Relaxed point defects in CaLa2Te4 (I-42d)

Each is one defect in a periodic cell, named by the atoms that it adds and removes. Nearby atoms may have rearranged, and its site needn't be the most stable one. Unless it was free, the lattice is the bulk crystal's, which may come from another functional.

La in place of one Te atom (Ca8La17Te31, charge +5), loosely relaxed in r2SCAN+rVV10:
56
Lattice="-9.598 9.598 0 9.598 9.598 0 0 9.598 -9.7342" pbc="T T T"
Ca 0.056 19.162 -9.685
Te -3.095 19.88 -9.277
Te 3.225 18.518 -9.225
Te 6.824 19.936 -9.063
Te -6.898 18.694 -9.004
La -5.647 21.75 -8.751
La 3.603 21.625 -8.558
La -3.514 16.785 -8.465
La 6.054 16.8 -8.507
Te -6.443 15.134 -7.813
Te 3.133 15.109 -7.822
Te -2.977 23.307 -7.774
Te -3.014 13.663 -7.736
La 0.557 10.842 -7.491
Ca 0.01 14.731 -7.313
Ca 0.065 24.038 -7.227
Te -0.703 17.616 -6.786
Te 0.695 20.931 -6.791
Te -0.608 8.111 -6.643
La 2.457 17.968 -6.119
La -2.382 20.49 -6.141
La -2.77 10.837 -5.857
La -7.028 17.633 -5.857
Te 3.18 11.386 -5.729
Te -5.687 11.351 -5.368
Te 5.533 17.445 -5.334
Te -3.996 17.613 -5.323
Ca -4.749 14.415 -4.857
Ca 4.748 14.399 -4.852
Te -1.605 13.592 -4.45
Te 1.697 15.079 -4.374
Te 7.852 13.717 -4.35
Te -7.896 15.022 -4.294
La -1.178 16.745 -3.701
La -1.198 7.204 -3.553
La 1.126 21.567 -3.643
La 1.134 12.017 -3.354
Te 1.788 18.443 -2.994
Te -1.81 19.945 -3.048
Te 1.738 8.873 -2.87
Te -1.697 10.327 -2.876
Ca -4.786 9.593 -2.439
Ca 4.826 9.526 -2.279
Te -5.507 12.728 -2.062
Te 4.138 12.613 -2.013
Te -4.011 16.085 -1.948
Te -4.107 6.562 -1.84
La -2.42 3.616 -1.188
La 2.469 6.081 -1.208
La -2.351 13.201 -1.245
La 2.41 15.57 -1.225
Ca -0.139 18.99 -0.733
Te -0.67 6.476 -0.455
Te -0.702 16.039 -0.47
Te 0.735 12.697 -0.365
Te 0.715 2.977 -0.305

La in place of one Te atom (Ca8La17Te31, charge -1, atomic moments summing to 0.9 μB), loosely relaxed in r2SCAN+rVV10:
56
Lattice="-9.598 9.598 0 9.598 9.598 0 0 9.598 -9.7342" pbc="T T T"
Ca 0.041 19.202 -9.717
Te 3.205 18.53 -9.232
Te -3.041 19.876 -9.197
Te -6.656 18.561 -9.147
Te 6.841 19.93 -9.101
La -5.721 21.707 -8.79
La 3.644 21.622 -8.557
La -3.645 16.815 -8.482
La 6.072 16.85 -8.474
Te -3.076 13.73 -7.784
Te -6.524 15.083 -7.814
Te 3.088 15.11 -7.818
Te -2.996 23.346 -7.749
La 0.649 10.938 -7.364
Ca -0.038 14.519 -7.194
Ca 0.03 24.028 -7.244
Te -0.721 17.532 -6.765
Te 0.623 20.926 -6.79
Te -0.645 8.005 -6.697
La 2.43 17.972 -6.152
La -2.539 20.453 -6.093
La -2.464 10.82 -5.873
La -7.105 17.803 -5.92
Te 3.655 11.345 -5.647
Te -5.607 11.319 -5.464
Te 5.498 17.432 -5.32
Te -4.026 17.494 -5.308
Ca 4.746 14.337 -4.914
Ca -4.819 14.378 -4.904
Te 1.7 15.09 -4.369
Te -1.801 13.695 -4.328
Te 7.855 13.703 -4.32
Te -7.904 15.05 -4.313
La 1.012 11.955 -3.773
La -1.218 16.744 -3.67
La 1.199 21.577 -3.673
La -1.195 7.204 -3.595
Te 1.787 18.462 -3.049
Te -1.784 19.907 -3.012
Te 1.718 8.876 -2.856
Te -1.771 10.262 -2.803
Ca -4.812 9.576 -2.377
Ca 4.773 9.563 -2.357
Te -5.485 12.721 -2.134
Te 4.175 12.632 -1.976
Te -4.097 6.526 -1.871
Te -4.062 16.145 -1.868
La -2.36 3.596 -1.159
La 2.417 6.032 -1.213
La -2.4 13.164 -1.178
La 2.402 15.525 -1.244
Ca 0.024 19.06 -0.624
Te 0.764 12.644 -0.542
Te -0.692 16.069 -0.487
Te 0.783 3.032 -0.422
Te -0.695 6.521 -0.449

La in place of one Te atom (Ca8La17Te31, charge -3), loosely relaxed in r2SCAN+rVV10:
56
Lattice="-9.598 9.598 0 9.598 9.598 0 0 9.598 -9.7342" pbc="T T T"
Ca 0.055 19.185 -9.704
Te 3.226 18.54 -9.233
Te -3.02 19.905 -9.222
Te -6.699 18.575 -9.133
Te 6.881 19.924 -9.11
La -5.742 21.704 -8.772
La -3.633 16.866 -8.476
La 6.085 16.858 -8.465
La 3.633 21.63 -8.512
Te -3.121 13.803 -7.814
Te -6.55 15.101 -7.805
Te 3.082 15.108 -7.815
Te -3.002 23.333 -7.757
La 0.496 10.716 -7.307
Ca -0.043 14.402 -7.175
Ca 0.032 23.959 -7.204
Te -0.677 17.47 -6.803
Te -0.653 7.825 -6.715
Te 0.636 20.892 -6.719
La 2.453 17.977 -6.161
La -2.628 20.5 -6.102
La -2.141 11.123 -5.999
La -7.145 17.771 -5.905
Te 3.571 11.339 -5.626
Te -5.428 11.29 -5.457
Te 5.489 17.372 -5.33
Te -4.038 17.529 -5.328
Ca 4.734 14.312 -4.923
Ca -4.833 14.412 -4.896
Te 7.834 13.715 -4.306
Te -1.814 13.811 -4.286
Te -7.905 15.052 -4.307
Te 1.712 15.067 -4.34
La 0.975 11.942 -3.769
La -1.21 16.799 -3.7
La -1.205 7.237 -3.619
La -8.397 11.997 -3.616
Te 1.801 18.456 -3.054
Te -1.787 19.934 -3.021
Te -1.798 10.318 -2.869
Te 1.702 8.867 -2.85
Ca -4.794 9.598 -2.523
Ca 4.754 9.563 -2.388
Te -5.501 12.738 -2.122
Te 4.203 12.616 -1.956
Te -4.076 16.169 -1.864
Te -4.124 6.568 -1.842
La -2.318 3.619 -1.166
La 2.404 5.972 -1.218
La -2.419 13.163 -1.182
La 2.402 15.494 -1.232
Ca 0.035 19.06 -0.656
Te -0.692 6.529 -0.48
Te 0.752 12.614 -0.514
Te -0.678 16.071 -0.536
Te 0.757 3.007 -0.29

La in place of one Te atom (Ca8La17Te31, charge +2, atomic moments summing to 1.4 μB), relaxed in r2SCAN+rVV10:
56
Lattice="-9.598 9.598 0 9.598 9.598 0 0 9.598 -9.7342" pbc="T T T"
Ca 0.037 19.181 -9.704
Te 3.136 18.48 -9.219
Te -3.023 19.892 -9.248
Te 6.647 19.936 -9.153
Te -6.673 18.597 -9.094
La -5.666 21.668 -8.737
La -3.611 16.826 -8.498
La 6.023 16.826 -8.502
La 3.6 21.586 -8.539
Te -3.096 13.713 -7.782
Te -6.496 15.073 -7.817
Te 3.05 15.051 -7.805
Te -2.996 23.337 -7.778
Ca -0.1 14.621 -7.305
Ca 0.036 24.036 -7.251
La 0.844 11.017 -7.201
Te -0.728 17.575 -6.782
Te 0.661 20.935 -6.778
Te -0.601 8.155 -6.732
La 2.415 17.962 -6.106
La -2.46 20.462 -6.087
La -7.033 17.681 -5.96
La -2.553 10.878 -5.949
Te 3.688 11.329 -5.582
Te -5.613 11.312 -5.386
Te 5.519 17.458 -5.36
Te -3.991 17.505 -5.308
Ca -4.792 14.388 -4.854
Ca 4.746 14.378 -4.872
Te -1.719 13.698 -4.368
Te 1.69 15.088 -4.383
Te 7.849 13.712 -4.338
Te -7.909 15.026 -4.312
La -1.199 16.771 -3.659
La -1.195 7.226 -3.624
La 1.157 21.559 -3.645
La 1.142 12.01 -3.516
Te 1.747 18.453 -2.976
Te -1.782 19.929 -2.992
Te 1.723 8.874 -2.918
Te -1.725 10.319 -2.887
Ca -4.799 9.593 -2.465
Ca 4.79 9.565 -2.317
Te -5.493 12.714 -2.066
Te 4.118 12.656 -1.959
Te -4.107 6.551 -1.89
Te -4.07 16.118 -1.901
La -2.407 3.605 -1.177
La 2.414 6.035 -1.2
La -2.368 13.203 -1.237
La 2.402 15.594 -1.216
Te -0.709 6.511 -0.487
Te -0.714 16.064 -0.467
Ca -0.076 19.056 -0.506
Te 0.723 12.687 -0.435
Te 0.725 2.979 -0.321

La in place of one Te atom (Ca8La17Te31, charge +4, atomic moments summing to 0.4 μB), loosely relaxed in r2SCAN+rVV10:
56
Lattice="-9.598 9.598 0 9.598 9.598 0 0 9.598 -9.7342" pbc="T T T"
Ca 0.056 19.179 -9.692
Te 3.23 18.526 -9.232
Te -3.074 19.879 -9.237
Te 6.85 19.939 -9.063
Te -6.825 18.649 -9.032
La -5.659 21.716 -8.749
La 3.611 21.624 -8.566
La -3.536 16.794 -8.46
La 6.072 16.824 -8.49
Te -6.444 15.114 -7.807
Te 3.134 15.111 -7.825
Te -2.992 23.316 -7.76
Te -2.998 13.671 -7.729
La 0.443 10.816 -7.53
Ca 0.064 24.022 -7.254
Ca 0.013 14.692 -7.24
Te -0.707 17.605 -6.769
Te 0.697 20.936 -6.797
Te -0.616 8.053 -6.632
La 2.46 17.975 -6.131
La -2.393 20.486 -6.125
La -7.042 17.658 -5.886
La -2.664 10.882 -5.824
Te 3.237 11.352 -5.764
Te -5.643 11.351 -5.381
Te 5.531 17.459 -5.325
Te -4.009 17.607 -5.308
Ca 4.739 14.38 -4.884
Ca -4.771 14.425 -4.831
Te -1.712 13.687 -4.36
Te 1.69 15.081 -4.381
Te 7.855 13.715 -4.347
Te -7.895 15.035 -4.296
La -1.193 16.765 -3.674
La 1.154 21.575 -3.652
La -1.208 7.205 -3.542
La 1.062 11.993 -3.536
Te 1.801 18.443 -3.017
Te -1.799 19.951 -3.027
Te 1.723 8.873 -2.878
Te -1.733 10.31 -2.834
Ca -4.796 9.587 -2.419
Ca 4.805 9.529 -2.309
Te -5.497 12.724 -2.057
Te 4.129 12.604 -2.036
Te -4.027 16.112 -1.902
Te -4.103 6.552 -1.837
La -2.414 3.616 -1.19
La 2.454 6.074 -1.2
La -2.353 13.205 -1.218
La 2.415 15.553 -1.229
Ca -0.065 19 -0.725
Te -0.686 16.048 -0.461
Te -0.674 6.487 -0.433
Te 0.748 12.679 -0.439
Te 0.738 3.01 -0.331

La in place of one Te atom (Ca8La17Te31, charge -2, atomic moments summing to 0.5 μB), relaxed in r2SCAN+rVV10:
56
Lattice="-9.598 9.598 0 9.598 9.598 0 0 9.598 -9.7342" pbc="T T T"
Ca 0.041 19.193 -9.698
Te 3.163 18.502 -9.216
Te -6.636 18.558 -9.151
Te -3.005 19.875 -9.2
Te 6.746 19.931 -9.14
La -5.663 21.675 -8.788
La 3.621 21.61 -8.562
La -3.627 16.812 -8.496
La 6.049 16.833 -8.486
Te -3.078 13.72 -7.801
Te -6.519 15.08 -7.792
Te 3.085 15.075 -7.8
Te -2.985 23.347 -7.771
La 0.779 10.953 -7.307
Ca 0.03 24.025 -7.263
Ca -0.052 14.528 -7.219
Te -0.701 17.524 -6.777
Te 0.625 20.934 -6.769
Te -0.634 8.054 -6.74
La 2.42 17.991 -6.124
La -2.564 20.47 -6.084
La -2.418 10.847 -5.909
La -7.092 17.803 -5.918
Te 3.694 11.338 -5.626
Te -5.583 11.309 -5.449
Te 5.509 17.425 -5.337
Te -4.015 17.476 -5.311
Ca 4.745 14.341 -4.901
Ca -4.826 14.377 -4.894
Te -1.801 13.705 -4.341
Te 7.842 13.714 -4.329
Te -7.907 15.059 -4.314
Te 1.703 15.095 -4.347
La 1.01 11.949 -3.772
La -1.222 16.75 -3.669
La 1.181 21.566 -3.662
La -1.187 7.221 -3.627
Te 1.77 18.462 -3.012
Te -1.771 19.906 -3.011
Te 1.722 8.87 -2.86
Te -1.781 10.264 -2.826
Ca -4.811 9.581 -2.427
Ca 4.778 9.57 -2.341
Te -5.504 12.724 -2.123
Te 4.165 12.633 -1.988
Te -4.108 6.535 -1.882
Te -4.083 16.144 -1.875
La -2.375 3.625 -1.182
La 2.408 6.019 -1.201
La -2.398 13.167 -1.206
La 2.409 15.528 -1.218
Ca -0.016 19.052 -0.558
Te -0.707 6.534 -0.479
Te 0.752 12.632 -0.529
Te -0.694 16.056 -0.49
Te 0.747 3.024 -0.375

La in place of one Ca atom (Ca15La33Te64, charge +1), relaxed in r2SCAN+rVV10:
112
Lattice="9.598 9.598 -9.7342 9.598 9.598 9.7342 9.598 -9.598 -9.7342" pbc="T T T"
Te 19.899 1.713 -16.574
La 16.777 1.226 -15.789
Te 15.117 -1.721 -15.11
Te 17.478 4.088 -14.094
La 20.404 2.395 -13.385
Te 17.476 0.703 -12.672
Ca 14.395 -0.002 -12.163
Te 15.115 -3.073 -11.67
Te 13.687 3.07 -11.658
Te 15.108 6.525 -11.655
Te 24.706 6.52 -11.662
La 12.009 -3.565 -10.959
La 12.02 5.975 -10.955
La 21.59 6.003 -10.96
La 16.796 3.585 -10.946
Te 10.314 -6.5 -10.262
Te 10.306 3.078 -10.238
Te 19.906 3.069 -10.247
Te 18.486 6.519 -10.24
Ca 9.598 -0.001 -9.733
Te 12.68 -0.705 -9.226
Te 16.12 0.708 -9.217
Te 12.7 8.884 -9.206
Te 22.279 8.89 -9.228
La 15.616 -2.401 -8.523
La 13.185 2.397 -8.507
La 15.636 7.186 -8.511
La 25.178 7.174 -8.513
Te 12.674 -4.09 -7.815
Te 16.119 4.082 -7.803
Te 12.677 5.507 -7.805
Te 22.269 5.504 -7.812
Ca 9.593 -4.782 -7.301
Ca 9.602 4.78 -7.293
Ca 19.195 4.8 -7.306
Te 8.881 -1.721 -6.793
Te 10.313 1.719 -6.793
Te 19.901 1.721 -6.797
Te 8.896 7.886 -6.839
Te 18.491 7.875 -6.795
Te 19.903 11.322 -6.794
La 11.994 -1.212 -6.086
La 7.2 1.21 -6.087
La 16.798 1.203 -6.082
La 12.017 8.372 -6.055
La 21.595 8.39 -6.085
La 16.799 10.808 -6.09
Te 5.501 -1.722 -5.365
Te 15.11 -1.723 -5.371
Te 13.693 1.719 -5.363
Te 15.115 7.869 -5.372
Te 13.677 11.317 -5.375
Te 23.277 11.325 -5.37
Ca 4.798 -4.797 -4.864
Ca 4.801 4.799 -4.87
Ca 14.398 4.795 -4.864
Te 11.314 -4.099 -4.366
Te 7.883 4.097 -4.369
Te 17.48 4.082 -4.354
Te 11.315 5.509 -4.36
Te 20.92 5.514 -4.36
Te 17.472 13.681 -4.362
La 10.815 2.394 -3.651
La 20.427 2.419 -3.68
La 20.409 11.995 -3.65
La 8.382 -2.396 -3.648
La 8.39 7.2 -3.65
La 17.982 7.2 -3.65
Te 11.316 -0.715 -2.945
Te 7.879 0.714 -2.945
Te 17.485 0.697 -2.896
Te 11.317 8.892 -2.938
Te 20.914 8.893 -2.943
Te 17.476 10.301 -2.944
Ca 4.816 0.005 -2.435
Ca 14.379 -0.006 -2.438
Ca 14.399 9.599 -2.429
Te 4.086 3.077 -1.927
Te 13.685 3.071 -1.922
Te 15.105 6.527 -1.925
Te 13.678 12.668 -1.932
La 7.205 3.591 -1.229
La 16.772 3.622 -1.219
La 11.998 6.011 -1.213
La 16.784 13.162 -1.224
Te 10.307 3.076 -0.507
Te 8.887 6.527 -0.513
Te 18.487 6.518 -0.504
Te 18.479 16.097 -0.526
La 0.001 -0.001 -0.001
Ca 9.598 -0.002 -0.003
Ca 9.597 9.597 0.001
Te 6.515 0.706 0.505
Te 16.095 0.714 0.53
Te 12.672 8.888 0.516
Te 16.114 10.303 0.509
La 3.618 2.423 1.223
La 13.159 2.409 1.225
La 15.608 7.203 1.224
La 13.176 11.995 1.218
Te 6.525 4.09 1.919
Te 16.116 4.09 1.927
Te 12.672 5.512 1.932
Te 16.118 13.686 1.919
Ca 9.599 4.798 2.428
Te 8.89 7.874 2.937
La 11.994 8.394 3.652
Te 13.682 11.317 4.366
Ca 4.795 4.797 4.865
Te 11.314 5.515 5.38
La 8.366 7.176 6.057
Te 11.307 8.898 6.837

Ca in place of one La atom (Ca17La31Te64, charge -1), relaxed in r2SCAN+rVV10:
112
Lattice="9.598 9.598 -9.7342 9.598 9.598 9.7342 9.598 -9.598 -9.7342" pbc="T T T"
Te 19.864 1.72 -16.516
La 16.793 1.203 -15.815
Te 15.1 -1.733 -15.105
Ca 14.398 4.8 -14.598
Te 17.469 4.093 -14.085
La 20.412 2.392 -13.403
Te 17.464 0.701 -12.671
Ca 14.39 -0.005 -12.159
Te 15.104 -3.073 -11.655
Te 13.686 3.075 -11.656
Te 15.114 6.523 -11.663
Te 24.706 6.524 -11.658
La 21.599 6.003 -10.954
La 12.008 -3.627 -10.929
La 16.798 3.586 -10.948
La 12.006 6.036 -10.935
Te 10.266 -6.517 -10.252
Te 10.307 3.078 -10.237
Te 19.909 3.066 -10.243
Te 18.494 6.518 -10.241
Ca 9.599 0.001 -9.736
Ca 9.627 9.617 -9.71
Te 12.673 -0.705 -9.227
Te 16.119 0.702 -9.219
Te 12.707 8.918 -9.219
Te 22.278 8.888 -9.221
La 15.613 -2.419 -8.509
La 13.182 2.398 -8.513
La 15.613 7.217 -8.523
La 25.219 7.199 -8.515
Te 12.704 -4.116 -7.811
Te 16.117 4.096 -7.814
Te 12.673 5.505 -7.805
Te 22.274 5.504 -7.806
Ca 9.625 -4.816 -7.322
Ca 9.599 4.798 -7.293
Ca 19.195 4.8 -7.299
Te 8.889 -1.734 -6.795
Te 10.306 1.721 -6.794
Te 19.909 1.732 -6.79
Te 8.886 7.863 -6.784
Te 18.488 7.865 -6.788
Te 19.902 11.321 -6.787
La 12.004 -1.236 -6.098
La 7.198 1.21 -6.085
La 16.799 1.214 -6.085
La 12.003 8.43 -6.108
La 21.59 8.386 -6.078
La 16.762 10.832 -6.105
Te 5.509 -1.725 -5.374
Te 15.112 -1.724 -5.367
Te 13.687 1.723 -5.373
Te 15.103 7.873 -5.378
Te 13.665 11.336 -5.392
Te 23.279 11.324 -5.368
Ca 14.392 4.804 -4.872
Ca 4.793 4.788 -4.839
Te 11.317 -4.094 -4.354
Te 17.465 4.098 -4.362
Te 11.317 5.509 -4.359
Te 20.913 5.507 -4.356
Te 7.872 4.086 -4.344
Te 17.477 13.698 -4.337
La 17.975 7.202 -3.65
La 8.385 -2.403 -3.648
La 10.807 2.399 -3.648
La 20.412 2.405 -3.63
La 8.378 7.192 -3.642
La 20.407 11.997 -3.649
Te 11.325 -0.71 -2.951
Te 7.876 0.698 -2.956
Te 17.467 0.706 -2.947
Te 11.312 8.886 -2.944
Te 20.914 8.889 -2.939
Te 17.469 10.31 -2.95
Ca 14.388 9.608 -2.46
Ca 4.79 0.017 -2.388
Ca 14.397 -0.001 -2.435
Te 4.064 3.062 -1.899
Te 13.679 3.073 -1.929
Te 15.098 6.532 -1.926
Te 13.686 12.672 -1.921
La 7.16 3.567 -1.19
La 16.791 3.599 -1.219
La 11.991 6.013 -1.222
La 16.795 13.188 -1.213
Te 10.302 3.078 -0.51
Te 8.893 6.531 -0.504
Te 18.486 6.534 -0.512
Te 18.49 16.132 -0.499
Ca 9.61 -0.005 -0.006
Ca 9.598 9.598 0.001
Te 6.578 0.691 0.5
Te 16.119 0.704 0.507
Te 12.676 8.894 0.509
Te 16.118 10.304 0.507
Ca 3.566 2.4 1.223
La 13.176 2.4 1.22
La 15.618 7.197 1.217
La 13.181 11.997 1.222
Te 6.577 4.108 1.939
Te 16.117 4.095 1.928
Te 12.677 5.509 1.924
Te 16.118 13.69 1.931
Ca 9.609 4.805 2.445
Te 8.895 7.879 2.947
La 12 8.396 3.655
Te 13.689 11.322 4.363
Ca 4.793 4.783 4.832
Te 11.327 5.509 5.387
La 8.386 7.201 6.091
Te 11.315 8.892 6.791
